Relaxed crystal structures

AsTe3 (R-3m), relaxed in r2SCAN+rVV10:
{"group": "R-3m", "cell": {"a": 4.234, "c": 21.968}, "sites": [["As", "3a", 0, 0, 0], ["Te", "3b", 0, 0, 0.5], ["Te", "6c", 0, 0, 0.2584]]}

Y4AsTe3 (Cmmm), relaxed in r2SCAN+rVV10:
{"group": "Cmmm", "cell": {"a": 8.666, "b": 12.156, "c": 4.241}, "sites": [["Y", "4g", 0.2782, 0, 0], ["Y", "4j", 0, 0.2674, 0.5], ["As", "2c", 0.5, 0, 0.5], ["Te", "2d", 0, 0, 0.5], ["Te", "4e", 0.25, 0.25, 0]]}

Y4AsTe3 (Cmmm), relaxed in PBEsol:
{"group": "Cmmm", "cell": {"a": 8.589, "b": 12.036, "c": 4.2}, "sites": [["Y", "4g", 0.2775, 0, 0], ["Y", "4j", 0, 0.267, 0.5], ["As", "2c", 0.5, 0, 0.5], ["Te", "2d", 0, 0, 0.5], ["Te", "4e", 0.25, 0.25, 0]]}

Nd5AsTe4 (I4/mmm), relaxed in r2SCAN+rVV10:
{"group": "I4/mmm", "cell": {"a": 4.396, "c": 31.909}, "sites": [["Nd", "2a", 0, 0, 0], ["Nd", "4e", 0, 0, 0.208], ["Nd", "4e", 0, 0, 0.4105], ["As", "2b", 0, 0, 0.5], ["Te", "4e", 0, 0, 0.1022], ["Te", "4e", 0, 0, 0.3073]]}

Nd5AsTe4 (R-3m), relaxed in r2SCAN+rVV10:
{"group": "R-3m", "cell": {"a": 4.391, "c": 55.237}, "sites": [["As", "3a", 0, 0, 0], ["Nd", "3b", 0, 0, 0.5], ["Nd", "6c", 0, 0, 0.099], ["Nd", "6c", 0, 0, 0.3049], ["Te", "6c", 0, 0, 0.2006], ["Te", "6c", 0, 0, 0.3979]]}

Hf2AsTe2 (R-3m), relaxed in r2SCAN+rVV10:
{"group": "R-3m", "cell": {"a": 3.876, "c": 29.724}, "sites": [["Hf", "6c", 0, 0, 0.3839], ["As", "3a", 0, 0, 0], ["Te", "6c", 0, 0, 0.2221]]}

Zr3AsTe3 (R3m), relaxed in r2SCAN+rVV10:
{"group": "R3m", "cell": {"a": 3.943, "c": 40.512}, "sites": [["Te", "3a", 0, 0, 0], ["Zr", "3a", 0, 0, 0.115], ["Te", "3a", 0, 0, 0.2552], ["As", "3a", 0, 0, 0.4145], ["Zr", "3a", 0, 0, 0.5455], ["Zr", "3a", 0, 0, 0.7117], ["Te", "3a", 0, 0, 0.8311]]}

TiAsTe (Immm), relaxed in r2SCAN+rVV10:
{"group": "Immm", "cell": {"a": 3.58, "b": 5.248, "c": 12.798}, "sites": [["Ti", "4i", 0, 0, 0.3823], ["As", "4g", 0, 0.2459, 0], ["Te", "4j", 0.5, 0, 0.2103]]}

Hf2AsTe2 (R-3m), relaxed in PBEsol:
{"group": "R-3m", "cell": {"a": 3.834, "c": 29.249}, "sites": [["Hf", "6c", 0, 0, 0.3844], ["As", "3a", 0, 0, 0], ["Te", "6c", 0, 0, 0.2201]]}
